Relaxed crystal structures

Zr2N2Se (P-3m1), relaxed in HSE06:
{"group": "P-3m1", "cell": {"a": 3.633, "c": 6.634}, "sites": [["Zr", "2d", "1/3", "2/3", 0.305], ["N", "2d", "1/3", "2/3", 0.6305], ["Se", "1a", 0, 0, 0]]}

ThTaN3 (Pm-3m), relaxed in HSE06:
{"group": "Pm-3m", "cell": {"a": 4.032}, "sites": [["Th", "1a", 0, 0, 0], ["Ta", "1b", 0.5, 0.5, 0.5], ["N", "3c", 0, 0.5, 0.5]]}

ThNbN3 (Pnma), relaxed in HSE06:
{"group": "Pnma", "cell": {"a": 5.728, "b": 8.001, "c": 5.649}, "sites": [["Th", "4c", 0.0435, 0.25, 0.4941], ["Nb", "4a", 0, 0, 0], ["N", "4c", 0.4738, 0.25, 0.5915], ["N", "8d", 0.2009, 0.5478, 0.704]]}

Th2N2Te (P-3m1), relaxed in HSE06:
{"group": "P-3m1", "cell": {"a": 4.066, "c": 7.586}, "sites": [["Th", "2d", "1/3", "2/3", 0.3101], ["N", "2d", "1/3", "2/3", 0.6191], ["Te", "1a", 0, 0, 0]]}

ZrTiN2S (P63mc), relaxed in HSE06:
{"group": "P6_3mc", "cell": {"a": 3.499, "c": 12.457}, "sites": [["Zr", "2b", "1/3", "2/3", 0.0956], ["Ti", "2b", "1/3", "2/3", 0.3948], ["N", "2b", "1/3", "2/3", 0.5519], ["N", "2b", "1/3", "2/3", 0.9178], ["S", "2a", 0, 0, 0.2426]]}

Zr2N2Se (I4/mmm), relaxed in HSE06:
{"group": "I4/mmm", "cell": {"a": 3.706, "c": 11.668}, "sites": [["Zr", "4e", 0, 0, 0.3345], ["N", "4d", 0, 0.5, 0.25], ["Se", "2a", 0, 0, 0]]}

Zr2N2Se (Immm), relaxed in HSE06:
{"group": "Immm", "cell": {"a": 3.613, "b": 4.107, "c": 12.008}, "sites": [["Zr", "4i", 0, 0, 0.1771], ["N", "4j", 0.5, 0, 0.2719], ["Se", "2b", 0, 0.5, 0.5]]}
